Relaxed crystal structures

LiAl2SbTe2 (I-4m2), relaxed in HSE06+D3:
{"group": "I-4m2", "cell": {"a": 4.24, "c": 18.666}, "sites": [["Li", "2a", 0, 0, 0], ["Al", "4e", 0, 0, 0.3323], ["Sb", "2c", 0, 0.5, 0.25], ["Te", "4f", 0, 0.5, 0.5853]]}

CsMg2SbTe (P-3m1), relaxed in HSE06+D3:
{"group": "P-3m1", "cell": {"a": 4.657, "c": 18.102}, "sites": [["Cs", "1a", 0, 0, 0], ["Cs", "1b", 0, 0, 0.5], ["Te", "2d", "1/3", "2/3", 0.1449], ["Mg", "2d", "1/3", "2/3", 0.7974], ["Mg", "2d", "1/3", "2/3", 0.3166], ["Sb", "2d", "1/3", "2/3", 0.6473]]}

CsAlTe2 (I4/mcm), relaxed in HSE06+D3:
{"group": "I4/mcm", "cell": {"a": 8.865, "c": 6.997}, "sites": [["Cs", "4a", 0, 0, 0.25], ["Al", "4b", 0, 0.5, 0.25], ["Te", "8h", 0.1568, 0.6568, 0]]}

CsAl3Sb2Te2 (I-4m2), relaxed in HSE06+D3:
{"group": "I-4m2", "cell": {"a": 4.269, "c": 27.662}, "sites": [["Cs", "2c", 0, 0.5, 0.25], ["Al", "2a", 0, 0, 0], ["Al", "4e", 0, 0, 0.3896], ["Sb", "4f", 0, 0.5, 0.0553], ["Te", "4f", 0, 0.5, 0.8339]]}

CsAl2SbTe2 (P42/mmc), relaxed in HSE06+D3:
{"group": "P4_2/mmc", "cell": {"a": 4.25, "c": 21.568}, "sites": [["Cs", "2a", 0, 0, 0], ["Sb", "2e", 0, 0, 0.25], ["Al", "4i", 0, 0.5, 0.1791], ["Te", "4h", 0.5, 0.5, 0.1074]]}

CsAl3Sb2Te2 (P42/mmc), relaxed in HSE06+D3:
{"group": "P4_2/mmc", "cell": {"a": 4.268, "c": 27.601}, "sites": [["Cs", "2c", 0, 0.5, 0], ["Al", "2e", 0, 0, 0.25], ["Al", "4h", 0.5, 0.5, 0.1394], ["Sb", "4i", 0, 0.5, 0.1946], ["Te", "4i", 0, 0.5, 0.4164]]}

CsAl3Sb2Te2 (R3m), relaxed in HSE06+D3:
{"group": "R3m", "cell": {"a": 4.327, "c": 48.252}, "sites": [["Cs", "3a", 0, 0, 0.6057], ["Al", "3a", 0, 0, 0.3597], ["Al", "3a", 0, 0, 0.7652], ["Al", "3a", 0, 0, 0.171], ["Sb", "3a", 0, 0, 0.4132], ["Sb", "3a", 0, 0, 0.819], ["Te", "3a", 0, 0, 0.0045], ["Te", "3a", 0, 0, 0.2226]]}
